Relaxed crystal structures

Sc2GaTiO5 (P63/mmc), relaxed in r2SCAN+U:
{"group": "P6_3/mmc", "cell": {"a": 3.24, "c": 24.12}, "sites": [["Sc", "4f", "1/3", "2/3", 0.1317], ["Ga", "2a", 0, 0, 0], ["Ti", "2b", 0, 0, 0.25], ["O", "2c", "1/3", "2/3", 0.25], ["O", "4e", 0, 0, 0.0923], ["O", "4f", "1/3", "2/3", 0.6789]]}

Sc2GaTiO5 (P21/m), relaxed in r2SCAN+U:
{"group": "P2_1/m", "cell": {"a": 3.094, "b": 13.929, "c": 5.27, "beta": 106.49}, "sites": [["Sc", "4f", 0.2554, 0.1149, 0.5169], ["Ga", "2e", 0.7176, 0.25, 0.0093], ["Ti", "2a", 0, 0, 0], ["O", "2e", 0.1437, 0.25, 0.3725], ["O", "4f", 0.1137, 0.6145, 0.2162], ["O", "4f", 0.3648, 0.5501, 0.7312]]}

Sc2GaTiO5 (P-1), relaxed in r2SCAN+U:
{"group": "P-1", "cell": {"a": 5.253, "b": 5.273, "c": 27.32, "alpha": 89.74, "beta": 89.98, "gamma": 60.21}, "sites": [["Sc", "2i", 0.1564, 0.1687, 0.6626], ["Sc", "2i", 0.1584, 0.1751, 0.7734], ["Sc", "2i", 0.1682, 0.1627, 0.5124], ["Sc", "2i", 0.1716, 0.1591, 0.1452], ["Sc", "2i", 0.177, 0.1542, 0.254], ["Sc", "2i", 0.1804, 0.1567, 0.4027], ["Ga", "1a", 0, 0, 0], ["Ga", "1c", 0, 0.5, 0], ["Ga", "1d", 0.5, 0, 0], ["Ga", "1e", 0.5, 0.5, 0], ["Ga", "2i", 0.1629, 0.1721, 0.9109], ["Ti", "2i", 0.481, 0.5144, 0.6834], ["Ti", "2i", 0.4902, 0.4965, 0.5771], ["Ti", "2i", 0.4949, 0.5072, 0.8405], ["O", "2i", 0.1418, 0.8158, 0.2832], ["O", "2i", 0.1443, 0.5306, 0.5444], ["O", "2i", 0.1483, 0.8134, 0.8015], ["O", "2i", 0.1684, 0.4782, 0.7154], ["O", "2i", 0.1726, 0.8636, 0.457], ["O", "2i", 0.1838, 0.7892, 0.1196], ["O", "2i", 0.1906, 0.8054, 0.6294], ["O", "2i", 0.1984, 0.4815, 0.8804], ["O", "2i", 0.2019, 0.4492, 0.1987], ["O", "2i", 0.224, 0.493, 0.3698], ["O", "2i", 0.4534, 0.8789, 0.7168], ["O", "2i", 0.4644, 0.1737, 0.4568], ["O", "2i", 0.4653, 0.8358, 0.1987], ["O", "2i", 0.4696, 0.828, 0.8804], ["O", "2i", 0.4929, 0.2044, 0.6308]]}

Sc2GaTiO5 (C2/m), relaxed in r2SCAN+U:
{"group": "C2/m", "cell": {"a": 10.248, "b": 3.874, "c": 48.256, "beta": 93.86}, "sites": [["Ti", "4i", 0.195, 0, 0.0523], ["O", "4i", 0.7537, 0, 0.0523], ["O", "4i", 0.0568, 0, 0.0252], ["O", "4i", 0.0739, 0, 0.0795], ["O", "4i", 0.3049, 0, 0.0176], ["O", "4i", 0.3269, 0, 0.0871], ["Sc", "4i", 0.8626, 0, 0.0136], ["Sc", "4i", 0.8872, 0, 0.0911], ["Ti", "4i", 0.8712, 0, 0.157], ["O", "4i", 0.3125, 0, 0.1569], ["O", "4i", 0.9923, 0, 0.1298], ["O", "4i", 1.0093, 0, 0.1841], ["O", "4i", 0.7393, 0, 0.1222], ["O", "4i", 0.7614, 0, 0.1917], ["Sc", "4i", 0.179, 0, 0.1182], ["Sc", "4i", 0.2035, 0, 0.1957], ["Ti", "4i", 0.2614, 0, 0.2615], ["O", "4i", 0.8196, 0, 0.2616], ["O", "4i", 0.1231, 0, 0.2343], ["O", "4i", 0.1377, 0, 0.2885], ["O", "4i", 0.371, 0, 0.2269], ["O", "4i", 0.3926, 0, 0.296], ["Sc", "4i", 0.929, 0, 0.2229], ["Sc", "4i", 0.9521, 0, 0.3008], ["Ti", "4i", 0.9221, 0, 0.3662], ["O", "4i", 0.3723, 0, 0.365], ["O", "4i", 1.0585, 0, 0.341], ["O", "4i", 1.0425, 0, 0.3977], ["O", "4i", 0.8028, 0, 0.33], ["O", "4i", 0.7774, 0, 0.3916], ["Sc", "4i", 0.2408, 0, 0.3266], ["Sc", "4i", 0.2375, 0, 0.3981], ["Ga", "4i", 0.9974, 0, 0.437], ["Ga", "4i", 0.3414, 0, 0.4572], ["Ga", "4i", 0.6485, 0, 0.4608], ["Ga", "4i", 0.8688, 0, 0.4979]]}

Sc2GaTiO5 (Cm), relaxed in r2SCAN+U:
{"group": "Cm", "cell": {"a": 10.141, "b": 3.837, "c": 49.462, "beta": 84.98}, "sites": [["Sc", "2a", 0.853, 0, 0.0395], ["O", "2a", 0.0476, 0, 0.0274], ["O", "2a", 0.2912, 0, 0.0391], ["Ti", "2a", 0.121, 0, 0.0623], ["O", "2a", 0.9386, 0, 0.0751], ["O", "2a", 0.6645, 0, 0.0658], ["Sc", "2a", 0.7728, 0, 0.1028], ["O", "2a", 0.1947, 0, 0.1012], ["Sc", "2a", 0.087, 0, 0.1416], ["O", "2a", 0.8999, 0, 0.1324], ["O", "2a", 0.65, 0, 0.1411], ["Ti", "2a", 0.8053, 0, 0.1672], ["O", "2a", 0.9711, 0, 0.1796], ["O", "2a", 0.2526, 0, 0.1696], ["Sc", "2a", 0.115, 0, 0.2067], ["O", "2a", 0.6933, 0, 0.2053], ["Sc", "2a", 0.7673, 0, 0.2457], ["O", "2a", 0.9623, 0, 0.2365], ["O", "2a", 0.2049, 0, 0.2451], ["Ti", "2a", 0.0272, 0, 0.2712], ["O", "2a", 0.8508, 0, 0.2837], ["O", "2a", 0.578, 0, 0.2737], ["Sc", "2a", 0.6838, 0, 0.3108], ["O", "2a", 0.1067, 0, 0.3094], ["Sc", "2a", -0.0018, 0, 0.3498], ["O", "2a", 0.8111, 0, 0.3406], ["O", "2a", 0.5611, 0, 0.3492], ["Ti", "2a", 0.7166, 0, 0.3753], ["O", "2a", 0.8823, 0, 0.3878], ["O", "2a", 0.1637, 0, 0.3778], ["Sc", "2a", 0.0262, 0, 0.4149], ["O", "2a", 0.6045, 0, 0.4135], ["Sc", "2a", 0.6785, 0, 0.4539], ["O", "2a", 0.8735, 0, 0.4447], ["O", "2a", 0.1161, 0, 0.4533], ["Ti", "2a", -0.0616, 0, 0.4794], ["O", "2a", 0.762, 0, 0.4919], ["O", "2a", 0.4892, 0, 0.4819], ["Sc", "2a", 0.595, 0, 0.519], ["O", "2a", 0.0179, 0, 0.5176], ["Sc", "2a", 0.9094, 0, 0.558], ["O", "2a", 0.7223, 0, 0.5488], ["O", "2a", 0.4723, 0, 0.5574], ["Ti", "2a", 0.6277, 0, 0.5835], ["O", "2a", 0.7935, 0, 0.596], ["O", "2a", 0.0749, 0, 0.586], ["Sc", "2a", -0.0626, 0, 0.6231], ["O", "2a", 0.5157, 0, 0.6217], ["Sc", "2a", 0.5897, 0, 0.6621], ["O", "2a", 0.7848, 0, 0.6529], ["O", "2a", 0.0273, 0, 0.6615], ["Ti", "2a", 0.8496, 0, 0.6877], ["O", "2a", 0.6732, 0, 0.7001], ["O", "2a", 0.4004, 0, 0.6901], ["Sc", "2a", 0.5064, 0, 0.7272], ["O", "2a", -0.0712, 0, 0.726], ["Sc", "2a", 0.8194, 0, 0.7663], ["O", "2a", 0.6335, 0, 0.7569], ["O", "2a", 0.3824, 0, 0.7656], ["Ti", "2a", 0.5351, 0, 0.7917], ["O", "2a", 0.7023, 0, 0.8052], ["O", "2a", -0.0176, 0, 0.7942], ["Sc", "2a", 0.8436, 0, 0.8312], ["O", "2a", 0.4274, 0, 0.8279], ["Ga", "2a", 0.1956, 0, 0.8772], ["Ga", "2a", 0.5265, 0, 0.8644], ["Ga", "2a", 0.885, 0, 0.8897], ["Ga", "2a", 0.0616, 0, 0.9261], ["Ga", "2a", 0.3292, 0, 0.9278], ["Ga", "2a", 0.1361, 0, 0.9923], ["Ga", "2a", 0.8106, 0, 0.9717], ["Ga", "2a", 0.5143, 0, 0.9636]]}

Sc2GaTiO5 (Cm), relaxed in r2SCAN+U:
{"group": "Cm", "cell": {"a": 10.146, "b": 3.884, "c": 48.676, "beta": 85.73}, "sites": [["Sc", "2a", 0.853, 0, 0.0395], ["O", "2a", 0.0438, 0, 0.0277], ["O", "2a", 0.2912, 0, 0.0369], ["Ti", "2a", 0.1159, 0, 0.0653], ["O", "2a", 0.9363, 0, 0.0765], ["O", "2a", 0.6668, 0, 0.0667], ["Sc", "2a", 0.772, 0, 0.1047], ["O", "2a", 0.1972, 0, 0.1032], ["Sc", "2a", 0.0905, 0, 0.1442], ["O", "2a", 0.9027, 0, 0.1344], ["O", "2a", 0.6519, 0, 0.1434], ["Ti", "2a", 0.8098, 0, 0.1699], ["O", "2a", 0.9765, 0, 0.1824], ["O", "2a", 0.258, 0, 0.172], ["Sc", "2a", 0.1239, 0, 0.2099], ["O", "2a", 0.7003, 0, 0.2081], ["Sc", "2a", 0.7778, 0, 0.2492], ["O", "2a", 0.9726, 0, 0.2397], ["O", "2a", 0.217, 0, 0.2484], ["Ti", "2a", 0.0401, 0, 0.2751], ["O", "2a", 0.8645, 0, 0.2876], ["O", "2a", 0.5906, 0, 0.2772], ["Sc", "2a", 0.6976, 0, 0.315], ["O", "2a", 0.1225, 0, 0.3133], ["Sc", "2a", 1.0156, 0, 0.3544], ["O", "2a", 0.8276, 0, 0.3448], ["O", "2a", 0.577, 0, 0.3535], ["Ti", "2a", 0.7349, 0, 0.3802], ["O", "2a", 0.9016, 0, 0.3927], ["O", "2a", 0.1829, 0, 0.3823], ["Sc", "2a", 0.0489, 0, 0.4202], ["O", "2a", 0.6253, 0, 0.4184], ["Sc", "2a", 0.7028, 0, 0.4595], ["O", "2a", 0.8976, 0, 0.45], ["O", "2a", 0.1419, 0, 0.4587], ["Ti", "2a", 0.965, 0, 0.4854], ["O", "2a", 0.7894, 0, 0.4979], ["O", "2a", 0.5155, 0, 0.4875], ["Sc", "2a", 0.6226, 0, 0.5253], ["O", "2a", 0.0474, 0, 0.5236], ["Sc", "2a", 0.9405, 0, 0.5647], ["O", "2a", 0.7525, 0, 0.5552], ["O", "2a", 0.502, 0, 0.5638], ["Ti", "2a", 0.6599, 0, 0.5906], ["O", "2a", 0.8267, 0, 0.603], ["O", "2a", 0.1078, 0, 0.5927], ["Sc", "2a", 0.9739, 0, 0.6304], ["O", "2a", 0.5503, 0, 0.6288], ["Sc", "2a", 0.6273, 0, 0.6701], ["O", "2a", 0.8215, 0, 0.6602], ["O", "2a", 0.0673, 0, 0.6688], ["Ti", "2a", 0.8909, 0, 0.6952], ["O", "2a", 0.716, 0, 0.7091], ["O", "2a", 0.4403, 0, 0.6971], ["Sc", "2a", 0.5442, 0, 0.7359], ["O", "2a", 0.9737, 0, 0.7325], ["Sc", "2a", 0.8393, 0, 0.7691], ["O", "2a", 0.6488, 0, 0.7696], ["O", "2a", 0.3922, 0, 0.7684], ["Sc", "2a", 0.5152, 0, 0.8033], ["O", "2a", 0.6607, 0, 0.8306], ["O", "2a", 0.936, 0, 0.8057], ["Ga", "2a", 0.8308, 0, 0.8429], ["O", "2a", 0.3963, 0, 0.8423], ["Ga", "2a", 0.111, 0, 0.8938], ["Ga", "2a", 0.5468, 0, 0.8643], ["Ga", "2a", 0.7934, 0, 0.8955], ["Ga", "2a", -0.0694, 0, 0.9374], ["Ti", "2a", 0.2391, 0, 0.9404], ["Ga", "2a", 0.1916, 0, 1.003], ["Ga", "2a", 0.7575, 0, 0.9773], ["Ga", "2a", 0.5615, 0, 0.9446]]}

Sc2GaTiO5 (Pm), relaxed in r2SCAN+U:
{"group": "Pm", "cell": {"a": 5.661, "b": 3.253, "c": 12.83, "beta": 90.54}, "sites": [["Ti", "1a", 0.6667, 0, 0], ["Ti", "1b", 0.1665, 0.5, 0.0034], ["O", "1a", 0.3364, 0, 0.0053], ["O", "1b", 0.8361, 0.5, 0.9981], ["O", "1a", 0.6789, 0, 0.1535], ["O", "1b", 0.1623, 0.5, 0.1546], ["O", "1a", 0.6562, 0, 0.8487], ["O", "1b", 0.1719, 0.5, 0.85], ["Sc", "1a", 0.3433, 0, 0.2413], ["Sc", "1b", 0.8341, 0.5, 0.242], ["Sc", "1a", 0.3239, 0, 0.7619], ["Sc", "1b", 0.8329, 0.5, 0.7614], ["O", "1a", 0.0082, 0, 0.3191], ["O", "1b", 0.5063, 0.5, 0.3059], ["O", "1a", -0.006, 0, 0.6974], ["O", "1b", 0.4936, 0.5, 0.6844], ["Ga", "1a", 0.0115, 0, 0.4785], ["Ga", "1b", 0.4869, 0.5, 0.5249]]}

Sc2GaTiO5 (Cm), relaxed in r2SCAN+U:
{"group": "Cm", "cell": {"a": 10.107, "b": 3.852, "c": 25.414, "beta": 90.87}, "sites": [["Sc", "2a", 0.879, 0, 0.0767], ["O", "2a", 0.0689, 0, 0.0571], ["O", "2a", 0.3158, 0, 0.0756], ["Ti", "2a", 0.1522, 0, 0.1263], ["O", "2a", 0.9792, 0, 0.1487], ["O", "2a", 0.7025, 0, 0.13], ["Sc", "2a", 0.826, 0, 0.2027], ["O", "2a", 0.2485, 0, 0.199], ["Sc", "2a", 0.16, 0, 0.2783], ["O", "2a", -0.0315, 0, 0.2594], ["O", "2a", 0.7218, 0, 0.2761], ["Ti", "2a", 0.8907, 0, 0.3277], ["O", "2a", 0.0631, 0, 0.3513], ["O", "2a", 0.3396, 0, 0.3315], ["Sc", "2a", 0.2216, 0, 0.4045], ["O", "2a", 0.7986, 0, 0.4005], ["Sc", "2a", 0.8936, 0, 0.48], ["O", "2a", 0.0838, 0, 0.4614], ["O", "2a", 0.3317, 0, 0.4777], ["Ti", "2a", 0.1667, 0, 0.5295], ["O", "2a", -0.0039, 0, 0.5531], ["O", "2a", 0.7182, 0, 0.5333], ["Sc", "2a", 0.8419, 0, 0.6065], ["O", "2a", 0.264, 0, 0.6024], ["Sc", "2a", 0.173, 0, 0.6809], ["O", "2a", -0.0173, 0, 0.6635], ["O", "2a", 0.7354, 0, 0.6792], ["Ti", "2a", -0.098, 0, 0.7324], ["O", "2a", 0.0773, 0, 0.7567], ["O", "2a", 0.3539, 0, 0.7343], ["Sc", "2a", 0.2366, 0, 0.8039], ["O", "2a", 0.8, 0, 0.7977], ["Ga", "2a", 0.1057, 0, 0.9058], ["Ga", "2a", 0.7724, 0, 0.9483], ["Ga", "2a", 0.4345, 0, 0.9161], ["Ga", "2a", 0.2012, 0, 1.0054]]}

Sc2GaTiO5 (P2/c), relaxed in r2SCAN+U:
{"group": "P2/c", "cell": {"a": 5.05, "b": 37.433, "c": 5.042, "beta": 103.7}, "sites": [["Sc", "2e", 0, 0.0252, 0.25], ["Sc", "2e", 0, 0.1038, 0.25], ["Sc", "2e", 0, 0.5263, 0.25], ["Sc", "2e", 0, 0.6072, 0.25], ["Sc", "2e", 0, 0.8429, 0.25], ["Sc", "2f", 0.5, 0.3929, 0.25], ["Sc", "2f", 0.5, 0.4737, 0.25], ["Sc", "2f", 0.5, 0.6618, 0.25], ["Ga", "4g", 0.1984, 0.2557, 0.491], ["Ga", "4g", 0.301, 0.2396, 0.0073], ["Ti", "2e", 0, 0.341, 0.25], ["Ti", "2f", 0.5, 0.1547, 0.25], ["Ti", "2f", 0.5, 0.8976, 0.25], ["Ti", "2f", 0.5, 0.9735, 0.25], ["O", "4g", 0.2213, 0.3076, 0.4786], ["O", "4g", 0.2436, 0.3546, 0.0074], ["O", "4g", 0.2477, 0.0645, 0.5001], ["O", "4g", 0.2486, 0.3783, 0.4986], ["O", "4g", 0.2505, 0.4331, 0.9993], ["O", "4g", 0.25, 0.4886, 0.4999], ["O", "4g", 0.255, 0.1417, 0.4904], ["O", "4g", 0.2555, 0.0132, 0.9901], ["O", "4g", 0.2588, 0.1161, 0.9937], ["O", "4g", 0.2765, 0.1876, 0.0219]]}
